Relaxed surfaces of V3Cr3Si2 (R32)

Miller indices refer to the conventional cell with roughly a = 6.5 Å, c = 7.9 Å. A slab's termination, or an adsorbate's site, needn't be the most stable one. Unless it was free, the lattice is the bulk crystal's, which may come from another functional.

A (11-20) slab (9 Cr, 6 Si and 9 V atoms), relaxed in r2SCAN with the first 12 atoms held:
24
Lattice="4.57 0 0 0.0087 6.4661 0 0 0 23.4428" pbc="T T F"
Cr 1.303 0.974 6.154
Cr 3.276 5.492 6.154
V 0.004 3.233 6.93
Cr 2.289 3.233 7.011
V 3.428 0.763 7.499
V 1.151 5.703 7.499
Si 1.151 1.607 8.495
Si 3.428 4.859 8.495
Cr 3.43 2.425 9.26
Cr 1.149 4.041 9.26
V 0 0 10.068
Cr 2.285 0 10.069
V 1.147 2.436 10.892
V 3.432 4.03 10.892
Si 3.426 1.617 11.684
Si 1.152 4.849 11.684
Cr 1.145 0.726 12.46
Cr 3.434 5.74 12.46
V 0.004 3.233 13.295
Cr 2.289 3.233 13.269
V 3.431 0.875 14.18
V 1.148 5.591 14.18
Si 1.152 1.57 14.744
Si 3.426 4.896 14.744

A (11-20) slab with H added as an adsorbate (18 Cr, 1 H, 12 Si and 18 V atoms), relaxed in r2SCAN with the first 24 atoms held:
49
Lattice="-4.5613 6.4661 0 -4.5787 -6.4661 0 0 0 23.4428" pbc="T T F"
Si -5.722 -1.572 6.204
Si -1.152 -1.572 6.204
Si -7.988 1.572 6.204
Si -3.418 1.572 6.204
V -8 -0.874 6.765
V -3.43 -0.874 6.765
V -5.71 0.874 6.765
V -1.14 0.874 6.765
V -4.574 -3.233 7.658
Cr -2.289 -3.233 7.682
V -4.566 3.233 7.658
Cr -2.281 3.233 7.682
Cr -5.715 -0.727 8.487
Cr -1.145 -0.727 8.487
Cr -7.995 0.727 8.487
Cr -3.425 0.727 8.487
Si -7.996 -1.611 9.26
Si -3.425 -1.611 9.26
Si -5.715 1.611 9.26
Si -1.145 1.611 9.26
V -3.433 -4.042 10.068
V -5.716 -2.425 10.068
V -3.424 2.425 10.068
V -5.708 4.042 10.068
Cr -6.855 0 10.885
V -4.57 0.004 10.883
Cr -2.285 0 10.889
V -4.561 6.462 10.883
Cr -5.718 -4.053 11.689
Cr -3.431 -2.413 11.689
Cr -5.704 2.41 11.696
Cr -3.426 4.056 11.696
Si -5.73 -1.605 12.447
Si -7.98 1.605 12.448
Si -1.145 -1.616 12.471
Si -3.424 1.616 12.471
V -3.435 -0.761 13.414
V -1.134 0.761 13.415
V -7.997 -0.762 13.467
V -5.713 0.759 13.467
Cr -6.858 -3.231 13.938
Cr -2.29 -3.235 13.94
V -4.574 -3.232 14.001
V -4.566 3.232 14.046
Cr -5.953 -1.065 14.797
Cr -1.47 -0.964 14.825
Cr -3.097 0.966 14.824
Cr -7.755 1.068 14.798
H -2.283 0 16.076

A (11-20) slab with H added as an adsorbate (18 Cr, 1 H, 12 Si and 18 V atoms), relaxed in r2SCAN with the first 24 atoms held:
49
Lattice="-4.5613 6.4661 0 -4.5787 -6.4661 0 0 0 23.4428" pbc="T T F"
Si -5.722 -1.572 6.204
Si -1.152 -1.572 6.204
Si -7.988 1.572 6.204
Si -3.418 1.572 6.204
V -8 -0.874 6.765
V -3.43 -0.874 6.765
V -5.71 0.874 6.765
V -1.14 0.874 6.765
V -4.574 -3.233 7.658
Cr -2.289 -3.233 7.682
V -4.566 3.233 7.658
Cr -2.281 3.233 7.682
Cr -5.715 -0.727 8.487
Cr -1.145 -0.727 8.487
Cr -7.995 0.727 8.487
Cr -3.425 0.727 8.487
Si -7.996 -1.611 9.26
Si -3.425 -1.611 9.26
Si -5.715 1.611 9.26
Si -1.145 1.611 9.26
V -3.433 -4.042 10.068
V -5.716 -2.425 10.068
V -3.424 2.425 10.068
V -5.708 4.042 10.068
V -4.573 -6.459 10.889
Cr -6.856 -0.001 10.889
V -4.569 0.002 10.875
Cr -2.283 -0.003 10.884
Cr -5.714 -4.053 11.697
Cr -3.432 -2.411 11.707
Cr -5.697 2.42 11.683
Cr -3.421 4.06 11.7
Si -5.726 -1.611 12.445
Si -1.141 -1.61 12.45
Si -3.415 1.608 12.445
Si -7.984 1.619 12.465
V -3.427 -0.766 13.443
V -5.708 0.755 13.428
V -8 -0.752 13.467
V -1.152 0.757 13.451
Cr -2.308 3.249 13.936
V -4.63 -3.23 14.039
Cr -2.286 -3.204 13.963
V -4.56 3.222 14.016
Cr -5.796 -0.961 14.788
Cr -1.296 -0.962 14.79
Cr -3.247 0.992 14.797
Cr -7.588 1.057 14.818
H -3.331 -3.67 15.354

A (11-20) slab with H added as an adsorbate (18 Cr, 1 H, 12 Si and 18 V atoms), relaxed in r2SCAN with the first 24 atoms held:
49
Lattice="-4.5613 6.4661 0 -4.5787 -6.4661 0 0 0 23.4428" pbc="T T F"
Si -5.722 -1.572 6.204
Si -1.152 -1.572 6.204
Si -7.988 1.572 6.204
Si -3.418 1.572 6.204
V -8 -0.874 6.765
V -3.43 -0.874 6.765
V -5.71 0.874 6.765
V -1.14 0.874 6.765
V -4.574 -3.233 7.658
Cr -2.289 -3.233 7.682
V -4.566 3.233 7.658
Cr -2.281 3.233 7.682
Cr -5.715 -0.727 8.487
Cr -1.145 -0.727 8.487
Cr -7.995 0.727 8.487
Cr -3.425 0.727 8.487
Si -7.996 -1.611 9.26
Si -3.425 -1.611 9.26
Si -5.715 1.611 9.26
Si -1.145 1.611 9.26
V -3.433 -4.042 10.068
V -5.716 -2.425 10.068
V -3.424 2.425 10.068
V -5.708 4.042 10.068
Cr -6.856 0.001 10.888
V -4.57 0 10.862
Cr -2.284 -0.001 10.888
V 0 0 10.909
Cr -5.718 -4.074 11.717
Cr -3.453 -2.419 11.671
Cr -5.687 2.419 11.671
Cr -3.422 4.074 11.717
Si -5.73 -1.616 12.438
Si -3.41 1.616 12.438
Si -1.141 -1.595 12.471
Si -7.999 1.595 12.471
V -3.43 -0.759 13.415
V -5.71 0.759 13.415
V -7.978 -0.765 13.491
V -1.162 0.765 13.491
Cr -2.289 -3.233 13.887
Cr -2.281 3.233 13.947
V -4.646 -3.221 14.045
V -4.494 3.221 14.045
Cr -1.727 -1.247 14.849
Cr -5.766 -1 14.792
Cr -3.374 1 14.792
Cr -7.414 1.247 14.849
H -2.289 -3.233 15.577

A (11-20) slab (18 Cr, 12 Si and 18 V atoms), relaxed in r2SCAN with the first 24 atoms held:
48
Lattice="-4.5613 6.4661 0 -4.5787 -6.4661 0 0 0 23.4428" pbc="T T F"
Si -5.722 -1.572 6.204
Si -1.152 -1.572 6.204
Si -7.988 1.572 6.204
Si -3.418 1.572 6.204
V -8 -0.874 6.765
V -3.43 -0.874 6.765
V -5.71 0.874 6.765
V -1.14 0.874 6.765
V -4.574 -3.233 7.658
Cr -2.289 -3.233 7.682
V -4.566 3.233 7.658
Cr -2.281 3.233 7.682
Cr -5.715 -0.727 8.487
Cr -1.145 -0.727 8.487
Cr -7.995 0.727 8.487
Cr -3.425 0.727 8.487
Si -7.996 -1.611 9.26
Si -3.425 -1.611 9.26
Si -5.715 1.611 9.26
Si -1.145 1.611 9.26
V -3.433 -4.042 10.068
V -5.716 -2.425 10.068
V -3.424 2.425 10.068
V -5.708 4.042 10.068
Cr -6.855 0 10.886
V -4.57 0 10.883
Cr -2.285 0 10.886
V 0 0 10.883
Cr -5.719 -4.058 11.696
Cr -3.431 -2.408 11.696
Cr -5.709 2.409 11.696
Cr -3.424 4.058 11.696
Si -5.721 -1.61 12.452
Si -1.15 -1.61 12.452
Si -7.99 1.611 12.452
Si -3.421 1.61 12.452
V -7.998 -0.759 13.455
V -3.428 -0.76 13.456
V -5.714 0.759 13.456
V -1.144 0.76 13.456
Cr -2.291 -3.232 13.939
Cr -2.282 3.233 13.939
V -4.576 -3.233 14.022
V -4.566 3.233 14.021
Cr -5.896 -0.999 14.795
Cr -1.325 -0.999 14.796
Cr -7.814 1.001 14.795
Cr -3.246 1 14.797
